Crystal record: K2HfHF5 (Amm2)

This crystal was modelled from K2HfH6 (P-62m; itself a constructed crystal) by replacing 83.3% of the H by F in an ordered pattern.

How was it computed?
Structure relaxed by r2SCAN in the program VASP. Also run on that structure: G0W0@HSE06 (VASP). Relaxed separately: PBEsol (GPAW).

Computing times, on virtual CPUs of a shared Intel Xeon server
Method | k-points | One run
r2SCAN (VASP) | 5×5×8 | not given
PBEsol (GPAW) | 5×5×8 | 3 min on 2 CPUs
rSCAN (GPAW) | 5×5×8 | 7.8 min on 2 CPUs
TASK (VASP) | 5×5×8 | not given
HSE06 (VASP) | 3×3×5 | not given
G0W0@HSE06 (VASP) | 2×2×4 | not given
evGW@r2SCAN (VASP) | 2×2×4 | not given
One run is the wall time to compute the 9-atom cell from scratch, at fixed geometry with those k-points, plus any analysis of its bands, orbitals and charges, which differs between methods. Semilocal runs correct the energies, forces and stresses of HSE06 (VASP) for a coarse k-mesh, and a single run's time leaves them out.

The G0W0@HSE06 gap is rough, as its basis and k-mesh aren't fully converged.

Where are the atoms?
The crystal is orthorhombic, Amm2 (No. 38), with a = 3.343 Å, b = 11.065 Å, c = 6.430 Å. Its sites are F 4d (0, 0.1128, 0.109), 4e (1/2, 0.3439, 0.323), 2b (1/2, 0, 0.325); H 2a (0, 0, 0.812); K 4d (0, 0.3366, 0.000); Hf 2b (1/2, 0, 0.999).

What does the calculation predict?
Property | r2SCAN | G0W0@HSE06 | PBEsol
Band gap (eV) | 5.65 | 8.87 | 4.95
Formation energy (eV/atom) | −3.153 | n/a | −2.878
Volume per atom (Å³) | 13.21 | n/a | 13.23
Bulk modulus (GPa) | 60 | n/a | 55

In r2SCAN the gap is indirect; the valence edge is mainly F p and H s; the conduction edge is mainly Hf d. evGW@r2SCAN tends to overestimate gaps. The self-consistent evGW@r2SCAN in the program VASP gives a band gap of 9.55 eV. The machine-learned potential SevenNet-l3i5 disagrees on the volume per atom, giving 14.29 Å³.

What is known of its stability?
At 0 K, PBEsol finds no imaginary vibration at the zone centre, though the machine-learned potential SevenNet-l3i5 finds it unstable, with imaginary vibration in a supercell of 18 atoms (down to 50i cm⁻¹).